Relaxed point defects in BaTe (Fm-3m)

Each is one defect in a periodic cell, named by the atoms that it adds and removes. Nearby atoms may have rearranged, and its site needn't be the most stable one. Unless it was free, the lattice is the bulk crystal's, which may come from another functional.

One Te vacancy (Ba32Te31, net moment 1 μB), relaxed in r2SCAN+rVV10:
63
Lattice="0 14.0317 0 -14.0317 0 0 -14.0317 14.0317 14.0317" pbc="T T T"
Te -10.524 0.024 0.024
Te -3.508 0.005 0.005
Te -14.008 3.508 0.024
Te -7.039 3.508 0.024
Te -10.524 6.992 0.024
Te -3.508 7.011 0.005
Te -14.027 10.524 0.005
Te -7.021 10.524 0.005
Ba -14.113 3.508 3.508
Ba -6.935 3.508 3.508
Te -3.508 3.508 3.508
Te -14.008 6.992 3.508
Te -7.039 6.992 3.508
Ba -3.508 7.029 3.508
Ba -10.524 7.097 3.508
Ba -14.045 10.524 3.508
Te -10.524 10.524 3.508
Ba -7.002 10.524 3.508
Te -3.508 10.524 3.508
Ba -10.524 13.95 3.508
Ba -3.508 14.018 3.508
Te -14.008 14.055 3.508
Te -7.039 14.055 3.508
Ba -21.041 7.022 7.022
Te -17.54 7.011 7.011
Ba -14.038 7.022 7.022
Te -10.524 6.992 6.992
Ba -17.54 10.524 7.021
Te -14.027 10.524 7.011
Ba -10.524 10.524 7.029
Te -7.021 10.524 7.011
Ba -21.041 14.026 7.022
Te -17.54 14.037 7.011
Ba -14.038 14.026 7.022
Te -10.524 14.055 6.992
Ba -17.54 17.54 7.029
Te -14.008 17.54 6.992
Te -7.039 17.54 6.992
Ba -10.524 17.54 7.097
Ba -21.042 10.524 10.524
Te -17.54 10.524 10.524
Ba -14.037 10.524 10.524
Te -10.524 10.524 10.524
Te -21.053 14.037 10.524
Ba -17.54 14.026 10.524
Te -14.027 14.037 10.524
Ba -10.524 14.018 10.524
Ba -21.034 17.54 10.524
Te -17.54 17.54 10.524
Ba -14.045 17.54 10.524
Te -10.524 17.54 10.524
Te -21.053 21.043 10.524
Te -14.027 21.043 10.524
Ba -17.54 21.053 10.524
Ba -10.524 21.061 10.524
Ba -21.041 14.026 14.026
Ba -14.038 14.026 14.026
Ba -24.555 17.54 13.95
Ba -17.54 17.54 14.018
Ba -21.041 21.054 14.026
Ba -14.038 21.054 14.026
Ba -24.555 24.555 14.018
Ba -17.54 24.555 14.026
